Relaxed crystal structures

YNiP2 (I-4m2), relaxed in r2SCAN:
{"group": "I-4m2", "cell": {"a": 3.81, "c": 9.132}, "sites": [["Y", "2a", 0, 0, 0], ["Ni", "2c", 0, 0.5, 0.25], ["P", "4e", 0, 0, 0.3746]]}

W2NiP4 (R-3m), relaxed in r2SCAN:
{"group": "R-3m", "cell": {"a": 3.376, "c": 31.587}, "sites": [["Ni", "3a", 0, 0, 0], ["W", "6c", 0, 0, 0.0868], ["P", "6c", 0, 0, 0.3733], ["P", "6c", 0, 0, 0.4657]]}

NiCuP6 (Pn-3), relaxed in r2SCAN:
{"group": "Pn-3", "origin": 1, "cell": {"a": 7.924}, "sites": [["Ni", "4b", 0.25, 0.25, 0.25], ["Cu", "4c", 0.75, 0.75, 0.75], ["P", "24h", 0.0041, 0.3594, 0.1385]]}

WNi2P4 (P-6m2), relaxed in r2SCAN:
{"group": "P-6m2", "cell": {"a": 3.376, "c": 9.88}, "sites": [["W", "1a", 0, 0, 0], ["Ni", "2g", 0, 0, 0.2836], ["P", "2h", "1/3", "2/3", 0.1538], ["P", "2i", "2/3", "1/3", 0.3927]]}

YNi4P4 (P4/mmm), relaxed in r2SCAN:
{"group": "P4/mmm", "cell": {"a": 3.774, "c": 9.278}, "sites": [["Y", "1a", 0, 0, 0], ["Ni", "4i", 0, 0.5, 0.2585], ["P", "2h", 0.5, 0.5, 0.1274], ["P", "2g", 0, 0, 0.3851]]}

YNi3P3 (I4/mmm), relaxed in r2SCAN:
{"group": "I4/mmm", "cell": {"a": 3.813, "c": 27.902}, "sites": [["Y", "4e", 0, 0, 0.1656], ["Ni", "8g", 0, 0.5, 0.0801], ["Ni", "4d", 0, 0.5, 0.25], ["P", "4e", 0, 0, 0.0383], ["P", "4e", 0, 0, 0.3777], ["P", "4e", 0, 0, 0.293]]}

YNi3P3 (I4/mmm), relaxed in PBEsol:
{"group": "I4/mmm", "cell": {"a": 3.783, "c": 27.771}, "sites": [["Y", "4e", 0, 0, 0.1656], ["Ni", "8g", 0, 0.5, 0.0805], ["Ni", "4d", 0, 0.5, 0.25], ["P", "4e", 0, 0, 0.0385], ["P", "4e", 0, 0, 0.377], ["P", "4e", 0, 0, 0.2933]]}

ZrNi3P3 (I4/mmm), relaxed in r2SCAN:
{"group": "I4/mmm", "cell": {"a": 3.678, "c": 28.186}, "sites": [["Zr", "4e", 0, 0, 0.165], ["Ni", "8g", 0, 0.5, 0.0814], ["Ni", "4d", 0, 0.5, 0.25], ["P", "4e", 0, 0, 0.0375], ["P", "4e", 0, 0, 0.3752], ["P", "4e", 0, 0, 0.2947]]}

La3Ni8P8 (P4/mmm), relaxed in r2SCAN:
{"group": "P4/mmm", "cell": {"a": 3.842, "c": 20.657}, "sites": [["La", "1a", 0, 0, 0], ["La", "2h", 0.5, 0.5, 0.2608], ["Ni", "4i", 0, 0.5, 0.1308], ["Ni", "4i", 0, 0.5, 0.394], ["P", "2h", 0.5, 0.5, 0.0754], ["P", "2g", 0, 0, 0.1857], ["P", "2g", 0, 0, 0.3377], ["P", "2h", 0.5, 0.5, 0.4476]]}

La2Ni5P5 (I4/mmm), relaxed in r2SCAN:
{"group": "I4/mmm", "cell": {"a": 3.848, "c": 51.879}, "sites": [["La", "4e", 0, 0, 0.0947], ["La", "4e", 0, 0, 0.3019], ["Ni", "8g", 0, 0.5, 0.042], ["Ni", "8g", 0, 0.5, 0.1462], ["Ni", "4d", 0, 0.5, 0.25], ["P", "4e", 0, 0, 0.0208], ["P", "4e", 0, 0, 0.4357], ["P", "4e", 0, 0, 0.3756], ["P", "4e", 0, 0, 0.1683], ["P", "4e", 0, 0, 0.2281]]}
